Relaxed surfaces of Ti3AlC4 (Pm-3m)

Miller indices refer to the conventional cell with roughly a = 4.3 Å. A slab's termination, or an adsorbate's site, needn't be the most stable one. Unless it was free, the lattice is the bulk crystal's, which may come from another functional.

A (100) slab (3 Al, 12 C and 9 Ti atoms), relaxed in r2SCAN with the first 8 atoms held:
24
Lattice="4.3144 0 0 0 4.3144 0 0 0 25.4861" pbc="T T F"
C 0 0 11.664
Ti 2.157 0 11.664
Ti 0 2.157 11.664
C 2.157 2.157 11.664
Al 0 0 13.822
C 2.157 0 13.822
C 0 2.157 13.822
Ti 2.157 2.157 13.822
C 0 0 7.225
Ti 2.157 0 7.44
Ti 0 2.157 7.44
C 2.157 2.157 7.418
Al 0 0 9.509
C 2.157 0 9.503
C 0 2.157 9.503
Ti 2.157 2.157 9.527
C 0 0 15.957
Ti 2.157 0 15.961
Ti 0 2.157 15.961
C 2.157 2.157 16.004
Al 0 0 18.015
Ti 2.157 2.157 18.126
C 2.157 0 18.152
C 0 2.157 18.152
